Relaxed structures from a DFT study of Al on Ge's site next to a vacancy of Ge in Ge (Fd-3m); at the measured lattice

They can include metastable forms, forms that only their symmetry keeps from distorting, and reference structures, such as a clean host or a free molecule. Many lattices were held, and may come from another functional. Learned potentials proposed many of the starting structures, and made any amorphous part.

A supercell with the defect (1 Al and 214 Ge atoms, charge -3), relaxed in r2SCAN:
215
Lattice="-16.9712 0.0001 0 -0.0001 16.9732 0 0 0 -16.9735" pbc="T T T"
Ge -16.272 0.703 -16.266
Ge -10.597 0.718 -16.272
Ge -4.942 0.717 -16.268
Ge -13.429 3.53 -16.265
Ge -7.712 3.603 -16.272
Ge -2.112 3.576 -16.258
Ge -10.597 6.373 -16.268
Ge -4.7 6.615 -16.312
Ge -13.462 9.179 -16.278
Ge -7.739 9.203 -16.258
Ge -16.401 11.886 -16.341
Ge -10.611 12.015 -16.266
Ge -13.473 14.814 -16.282
Ge -2.137 14.825 -16.278
Ge -7.785 14.858 -16.265
Ge -16.282 6.346 -16.236
Ge -4.97 12.006 -16.236
Ge -0.959 7.795 -15.12
Ge -3.522 10.357 -15.121
Ge -12.019 2.114 -14.853
Ge -6.359 2.132 -14.85
Ge -0.712 2.132 -14.86
Ge -14.838 4.947 -14.855
Ge -9.183 4.956 -14.85
Ge -3.561 4.983 -14.851
Ge -12.028 7.781 -14.861
Ge -6.333 7.754 -14.851
Ge -14.92 10.575 -14.884
Ge -9.182 10.603 -14.86
Ge -12.045 13.42 -14.86
Ge -6.369 13.449 -14.855
Ge -0.741 13.367 -14.884
Ge -14.867 16.243 -14.86
Ge -9.201 16.268 -14.853
Ge -3.534 16.26 -14.861
Ge -16.41 9.11 -13.584
Ge -2.206 11.876 -13.584
Ge -2.089 6.356 -13.465
Ge -4.959 9.226 -13.465
Ge -13.481 11.991 -13.468
Ge -16.296 14.807 -13.468
Ge -13.446 0.691 -13.447
Ge -7.779 0.71 -13.441
Ge -2.123 0.705 -13.444
Ge -16.263 3.536 -13.436
Ge -10.605 3.536 -13.441
Ge -4.939 3.539 -13.443
Ge -13.436 6.359 -13.437
Ge -7.777 6.376 -13.443
Ge -10.61 9.193 -13.444
Ge -7.779 12.024 -13.436
Ge -10.624 14.841 -13.447
Ge -4.956 14.851 -13.437
Ge -14.918 7.779 -12.094
Ge -3.54 7.775 -12.071
Ge -0.745 10.571 -12.101
Ge -3.537 13.369 -12.094
Ge -14.854 2.112 -12.029
Ge -9.187 2.128 -12.019
Ge -3.535 2.123 -12.024
Ge -12.014 4.954 -12.018
Ge -6.36 4.955 -12.03
Ge -0.711 4.951 -12.021
Ge -9.192 7.78 -12.024
Ge -12.045 10.601 -12.042
Ge -6.363 10.604 -12.021
Ge -14.868 13.42 -12.041
Ge -9.202 13.433 -12.029
Ge -0.715 16.242 -12.042
Ge -12.028 16.259 -12.028
Ge -6.361 16.273 -12.018
Ge -16.3 11.987 -10.658
Ge -16.273 0.69 -10.62
Ge -10.609 0.705 -10.611
Ge -4.947 0.715 -10.6
Ge -13.437 3.531 -10.611
Ge -7.769 3.546 -10.601
Ge -2.12 3.533 -10.606
Ge -16.266 6.36 -10.612
Ge -10.599 6.368 -10.6
Ge -4.941 6.374 -10.623
Ge -13.476 9.177 -10.647
Ge -7.781 9.196 -10.606
Ge -2.136 9.179 -10.633
Ge -10.625 12.014 -10.62
Ge -4.956 12.021 -10.612
Ge -13.45 14.838 -10.621
Ge -2.139 14.811 -10.647
Ge -7.784 14.851 -10.611
Ge -12.017 2.124 -9.192
Ge -6.353 2.138 -9.177
Ge -0.708 2.113 -9.198
Ge -14.844 4.953 -9.192
Ge -9.176 4.962 -9.177
Ge -3.532 4.961 -9.195
Ge -12.029 7.782 -9.205
Ge -6.354 7.783 -9.195
Ge -0.715 7.781 -9.204
Ge -14.873 10.599 -9.221
Ge -9.201 10.608 -9.198
Ge -3.534 10.601 -9.204
Ge -12.03 13.432 -9.201
Ge -6.362 13.443 -9.192
Ge -0.717 13.414 -9.22
Ge -14.855 16.257 -9.201
Ge -9.191 16.271 -9.192
Ge -3.534 16.258 -9.205
Ge -13.438 0.703 -7.782
Ge -7.774 0.716 -7.773
Ge -2.124 0.715 -7.769
Ge -16.266 3.531 -7.782
Ge -10.598 3.541 -7.773
Ge -4.94 3.559 -7.754
Ge -13.427 6.366 -7.776
Ge -7.756 6.375 -7.754
Ge -2.123 6.372 -7.77
Ge -16.275 9.19 -7.779
Ge -10.599 9.192 -7.769
Ge -4.943 9.193 -7.77
Ge -13.452 12.011 -7.796
Ge -7.784 12.021 -7.782
Ge -2.125 12.012 -7.779
Ge -16.276 14.835 -7.796
Ge -10.612 14.85 -7.782
Ge -4.949 14.86 -7.776
Ge -14.844 2.123 -6.363
Ge -9.179 2.136 -6.353
Ge -12.004 4.959 -6.354
Ge -0.702 4.952 -6.362
Ge -14.847 7.778 -6.368
Ge -12.029 10.606 -6.374
Ge -6.362 10.614 -6.362
Ge -0.716 10.599 -6.351
Ge -14.86 13.428 -6.373
Ge -9.192 13.443 -6.363
Ge -3.538 13.44 -6.368
Ge -12.019 16.268 -6.363
Ge -6.356 16.284 -6.354
Ge -0.71 16.258 -6.374
Ge -3.519 2.162 -6.327
Ge -6.328 4.987 -6.316
Ge -9.152 7.797 -6.327
Ge -3.521 7.794 -6.341
Ge -16.267 0.7 -4.956
Ge -16.265 6.369 -4.953
Ge -13.436 9.193 -4.95
Ge -10.614 12.02 -4.956
Ge -4.946 12.022 -4.953
Ge -13.442 14.846 -4.955
Ge -2.122 14.851 -4.95
Ge -10.6 0.714 -4.946
Ge -4.942 0.731 -4.932
Ge -13.426 3.54 -4.945
Ge -7.761 3.554 -4.933
Ge -2.121 3.604 -4.88
Ge -10.583 6.373 -4.932
Ge -4.913 6.403 -4.873
Ge -7.711 9.195 -4.88
Ge -2.117 9.198 -4.903
Ge -16.268 12.019 -4.944
Ge -7.775 14.861 -4.945
Ge -12.005 2.133 -3.527
Ge -0.701 2.122 -3.537
Ge -6.333 2.167 -3.506
Ge -14.85 4.95 -3.538
Ge -9.147 4.982 -3.506
Ge -0.697 7.748 -3.509
Ge -12.019 7.781 -3.53
Ge -14.852 10.597 -3.531
Ge -9.192 10.614 -3.537
Ge -3.567 10.619 -3.509
Ge -12.024 13.438 -3.533
Ge -6.366 13.438 -3.538
Ge -0.719 13.435 -3.531
Ge -14.849 16.264 -3.533
Ge -9.182 16.283 -3.527
Ge -3.535 16.269 -3.53
Ge -3.451 5.096 -3.39
Ge -6.219 7.864 -3.391
Ge -13.428 0.706 -2.121
Ge -7.761 0.731 -2.114
Ge -2.123 0.714 -2.113
Ge -16.26 3.525 -2.119
Ge -10.583 3.554 -2.114
Ge -4.916 3.606 -2.09
Ge -13.446 6.37 -2.114
Ge -7.708 6.399 -2.09
Ge -16.295 9.22 -2.123
Ge -10.601 9.192 -2.113
Ge -13.445 12.018 -2.123
Ge -7.791 12.027 -2.119
Ge -2.095 11.991 -2.122
Ge -16.269 14.842 -2.124
Ge -4.945 14.841 -2.114
Ge -10.609 14.86 -2.121
Ge -2.134 6.615 -1.855
Ge -4.701 9.182 -1.856
Ge -14.843 2.116 -0.709
Ge -3.52 2.148 -0.696
Ge -9.155 2.159 -0.691
Ge -12.017 4.958 -0.707
Ge -0.687 4.968 -0.737
Ge -14.889 7.77 -0.716
Ge -9.166 7.795 -0.696
Ge -0.957 10.358 -0.661
Ge -12.031 10.601 -0.706
Ge -6.348 10.629 -0.737
Ge -14.917 13.371 -0.702
Ge -9.199 13.444 -0.709
Ge -3.545 13.398 -0.716
Ge -12.032 16.256 -0.702
Ge -6.357 16.27 -0.707
Ge -0.715 16.256 -0.706
Ge -6.227 5.088 -0.633
Al -2.831 8.486 -0.004
